Relaxed surfaces of NiHf2Gd4O12 (P-1)

Miller indices refer to the conventional cell with roughly a = 6.3 Å, b = 6.3 Å, c = 6.3 Å, alpha = 99.3°, beta = 99.3°, gamma = 99.3°. A slab's termination, or an adsorbate's site, needn't be the most stable one. Unless it was free, the lattice is the bulk crystal's, which may come from another functional.

A (02-1) slab (12 Gd, 6 Hf, 3 Ni and 36 O atoms), relaxed in r2SCAN:
57
Lattice="6.3498 0 0 -3.1425 13.0678 0 0 0 23.2803" pbc="T T F"
O -0.783 5.482 7.779
O 2.4 7.62 7.759
O -1.172 9.494 8.008
O 1.913 3.838 8.052
Gd 0.098 7.53 8.346
Gd 3.358 5.581 8.632
Gd 0.336 11.12 8.638
O 2.744 11.17 8.568
O -1.302 12.776 8.591
Gd 2.848 1.889 8.748
Hf 3.329 9.081 8.803
Hf 0.152 4.131 8.969
Ni -3.072 12.985 9.012
O 4.535 0.25 9.099
O 4.53 3.562 9.269
O 0.553 1.761 9.387
O 4.428 7.423 9.5
O 1.167 9.072 9.611
O 0.78 5.897 9.836
O 0.16 11.11 10.808
O -2.959 12.849 10.787
O 2.898 2 10.939
O 3.319 9.393 10.908
O 2.981 5.358 11.039
O 0.542 3.754 11.104
Gd 4.198 0.06 11.382
Hf 1.01 1.617 11.647
Gd 4.466 3.732 11.57
Ni 1.154 5.545 11.64
Hf 1.299 9.474 11.633
Gd 4.193 7.358 11.71
Gd -1.889 11.031 11.898
O -0.672 5.733 12.241
O 1.766 7.337 12.176
O -0.589 9.091 12.341
O 5.339 1.698 12.372
O 2.126 11.31 12.493
O -0.994 13.049 12.472
O 1.528 5.194 13.444
O 1.141 2.019 13.669
O 4.23 3.668 13.78
O 1.755 9.33 13.893
O 4.128 7.529 14.011
O -2.226 10.841 14.182
Hf 2.157 6.96 14.311
Ni 2.238 11.173 14.269
Hf 5.329 2.01 14.477
Gd -0.539 9.201 14.532
Gd -1.05 5.51 14.648
Gd -1.17 13.039 14.642
O 0.468 11.382 14.69
O 2.772 12.989 14.712
Gd 2.21 3.561 14.934
O 0.395 7.253 15.228
O 3.48 1.598 15.272
O -0.092 3.471 15.521
O 3.091 5.609 15.501

A (02-1) slab with H added as an adsorbate (12 Gd, 1 H, 6 Hf, 3 Ni and 36 O atoms, net moment 1 μB), relaxed in r2SCAN with the first 33 atoms held:
58
Lattice="6.3498 0 0 -3.1425 13.0678 0 0 0 23.2803" pbc="T T F"
O -0.783 5.482 6.529
O 2.4 7.62 6.509
O 1.913 3.838 6.802
O -1.172 9.494 6.758
Gd 0.098 7.53 7.096
O 2.744 11.17 7.318
O -1.302 12.776 7.341
Gd 3.358 5.581 7.382
Gd 0.336 11.12 7.388
Gd 2.848 1.889 7.498
Hf 3.329 9.081 7.553
Hf 0.152 4.131 7.719
O 4.535 0.25 7.849
Ni -3.072 12.985 7.762
O 4.53 3.562 8.019
O 0.553 1.761 8.137
O 4.428 7.423 8.25
O 1.167 9.072 8.361
O 0.78 5.897 8.586
O -2.959 12.849 9.537
O 0.16 11.11 9.558
O 2.898 2 9.689
O 3.319 9.393 9.658
O 2.981 5.358 9.789
O 0.542 3.754 9.854
Gd 4.198 0.06 10.132
Gd 4.466 3.732 10.32
Hf 1.01 1.617 10.397
Ni 1.154 5.545 10.39
Hf 1.299 9.474 10.383
Gd 4.193 7.358 10.46
Gd -1.889 11.031 10.648
O -0.672 5.733 10.991
O 1.755 7.319 10.896
O -0.597 9.08 11.131
O 5.333 1.712 11.162
O 2.116 11.267 11.192
O -1.001 13.061 11.233
O 1.481 5.258 12.266
O 1.166 2.066 12.399
O 4.228 3.756 12.56
O 1.753 9.186 12.658
O 4.116 7.392 12.801
Hf 2.105 7.143 12.984
O -2.181 10.875 12.964
Ni 2.299 11.239 13.104
Hf 5.368 2.001 13.255
Gd -0.845 5.5 13.303
Gd -0.489 9.274 13.318
Gd -1.133 13.012 13.409
O 0.496 11.381 13.521
O 5.998 0.031 13.6
Gd 2.227 3.513 13.647
O 3.501 1.627 14.021
O 0.403 7.27 14.057
O -0.046 3.49 14.281
O 2.959 5.67 14.513
H 2.789 5.914 15.427

A (02-1) slab with H added as an adsorbate (12 Gd, 1 H, 6 Hf, 3 Ni and 36 O atoms, net moment 1 μB), relaxed in r2SCAN with the first 33 atoms held:
58
Lattice="6.3498 0 0 -3.1425 13.0678 0 0 0 23.2803" pbc="T T F"
O -0.783 5.482 6.529
O 2.4 7.62 6.509
O 1.913 3.838 6.802
O -1.172 9.494 6.758
Gd 0.098 7.53 7.096
O 2.744 11.17 7.318
O -1.302 12.776 7.341
Gd 3.358 5.581 7.382
Gd 0.336 11.12 7.388
Gd 2.848 1.889 7.498
Hf 3.329 9.081 7.553
Hf 0.152 4.131 7.719
O 4.535 0.25 7.849
Ni -3.072 12.985 7.762
O 4.53 3.562 8.019
O 0.553 1.761 8.137
O 4.428 7.423 8.25
O 1.167 9.072 8.361
O 0.78 5.897 8.586
O -2.959 12.849 9.537
O 0.16 11.11 9.558
O 2.898 2 9.689
O 3.319 9.393 9.658
O 2.981 5.358 9.789
O 0.542 3.754 9.854
Gd 4.198 0.06 10.132
Gd 4.466 3.732 10.32
Hf 1.01 1.617 10.397
Ni 1.154 5.545 10.39
Hf 1.299 9.474 10.383
Gd 4.193 7.358 10.46
Gd -1.889 11.031 10.648
O -0.672 5.733 10.991
O 1.759 7.311 10.901
O -0.598 9.104 11.1
O 5.36 1.679 11.185
O 2.108 11.297 11.243
O -0.989 13.053 11.257
O 1.543 5.2 12.189
O 1.171 2.047 12.443
O 4.254 3.724 12.542
O 1.715 9.127 12.639
O 4.115 7.557 12.761
O -2.237 10.854 12.974
Hf 2.128 6.984 13.053
Ni 2.249 10.917 13.058
Hf 5.453 2.181 13.257
Gd -0.553 9.172 13.294
Gd -1.066 5.583 13.413
Gd -0.99 13.053 13.438
O 0.529 11.3 13.558
Gd 2.254 3.621 13.686
O 3.624 1.58 14.02
O 0.378 7.232 14.025
O -0.072 0.389 14.189
O -0.03 3.652 14.274
O 3.092 5.644 14.271
H 2.514 13.056 14.804

A (02-1) slab (12 Gd, 6 Hf, 3 Ni and 36 O atoms), relaxed in HSE06+D4 with the first 33 atoms held:
57
Lattice="6.3498 0 0 -3.1425 13.0678 0 0 0 23.2803" pbc="T T F"
O -0.783 5.482 6.529
O 2.4 7.62 6.509
O 1.913 3.838 6.802
O -1.172 9.494 6.758
Gd 0.098 7.53 7.096
O 2.744 11.17 7.318
O -1.302 12.776 7.341
Gd 3.358 5.581 7.382
Gd 0.336 11.12 7.388
Gd 2.848 1.889 7.498
Hf 3.329 9.081 7.553
Hf 0.152 4.131 7.719
O 4.535 0.25 7.849
Ni -3.072 12.985 7.762
O 4.53 3.562 8.019
O 0.553 1.761 8.137
O 4.428 7.423 8.25
O 1.167 9.072 8.361
O 0.78 5.897 8.586
O -2.959 12.849 9.537
O 0.16 11.11 9.558
O 2.898 2 9.689
O 3.319 9.393 9.658
O 2.981 5.358 9.789
O 0.542 3.754 9.854
Gd 4.198 0.06 10.132
Gd 4.466 3.732 10.32
Hf 1.01 1.617 10.397
Ni 1.154 5.545 10.39
Hf 1.299 9.474 10.383
Gd 4.193 7.358 10.46
Gd -1.889 11.031 10.648
O -0.672 5.733 10.991
O 1.759 7.32 10.917
O 5.34 1.701 11.11
O -0.59 9.089 11.083
O 2.13 11.313 11.243
O -0.995 13.047 11.208
O 1.531 5.185 12.167
O 1.133 2.002 12.414
O 4.231 3.661 12.517
O 1.756 9.347 12.623
O 4.117 7.525 12.747
O -2.236 10.836 12.914
Hf 2.153 6.949 13.042
Ni 2.235 11.167 12.993
Hf 5.33 2.002 13.206
Gd -0.54 9.2 13.258
Gd -1.06 5.502 13.38
O 0.477 11.376 13.4
Gd -1.169 13.032 13.365
O 2.765 12.97 13.43
Gd 2.21 3.553 13.649
O 0.39 7.25 13.943
O 3.475 1.592 13.988
O -0.09 3.472 14.238
O 3.089 5.597 14.222

A (02-1) slab with H added as an adsorbate (12 Gd, 1 H, 6 Hf, 3 Ni and 36 O atoms, net moment 1 μB), relaxed in HSE06+D4 with the first 33 atoms held:
58
Lattice="6.3498 0 0 -3.1425 13.0678 0 0 0 23.2803" pbc="T T F"
O -0.783 5.482 6.529
O 2.4 7.62 6.509
O 1.913 3.838 6.802
O -1.172 9.494 6.758
Gd 0.098 7.53 7.096
O 2.744 11.17 7.318
O -1.302 12.776 7.341
Gd 3.358 5.581 7.382
Gd 0.336 11.12 7.388
Gd 2.848 1.889 7.498
Hf 3.329 9.081 7.553
Hf 0.152 4.131 7.719
O 4.535 0.25 7.849
Ni -3.072 12.985 7.762
O 4.53 3.562 8.019
O 0.553 1.761 8.137
O 4.428 7.423 8.25
O 1.167 9.072 8.361
O 0.78 5.897 8.586
O -2.959 12.849 9.537
O 0.16 11.11 9.558
O 2.898 2 9.689
O 3.319 9.393 9.658
O 2.981 5.358 9.789
O 0.542 3.754 9.854
Gd 4.198 0.06 10.132
Gd 4.466 3.732 10.32
Hf 1.01 1.617 10.397
Ni 1.154 5.545 10.39
Hf 1.299 9.474 10.383
Gd 4.193 7.358 10.46
Gd -1.889 11.031 10.648
O -0.672 5.733 10.991
O 1.746 7.293 10.883
O -0.602 9.105 11.088
O 5.363 1.675 11.179
O 2.109 11.298 11.238
O -0.989 13.052 11.246
O 1.552 5.197 12.158
O 1.168 2.048 12.426
O 4.255 3.724 12.529
O 1.704 9.119 12.619
O 4.102 7.555 12.743
Hf 2.115 6.987 13.028
O -2.253 10.851 12.956
Ni 2.238 10.908 13.027
Hf 5.458 2.19 13.241
Gd -0.558 9.166 13.269
Gd -1.087 5.587 13.4
Gd -0.979 13.06 13.416
O 0.536 11.29 13.527
Gd 2.248 3.631 13.652
O 3.63 1.578 13.987
O 0.361 7.229 13.992
O -0.026 0.437 14.21
O -0.026 3.669 14.242
O 3.082 5.644 14.244
H 5.738 0.044 14.858
